Relaxed crystal structures

Th2Fe3B6 (Cmmm), no spin, relaxed in r2SCAN:
{"group": "Cmmm", "cell": {"a": 7.747, "b": 8.852, "c": 3.619}, "sites": [["Th", "4i", 0, 0.219, 0], ["Fe", "2c", 0.5, 0, 0.5], ["Fe", "4g", 0.2887, 0, 0], ["B", "4h", 0.1201, 0, 0.5], ["B", "8q", 0.2308, 0.3539, 0.5]]}
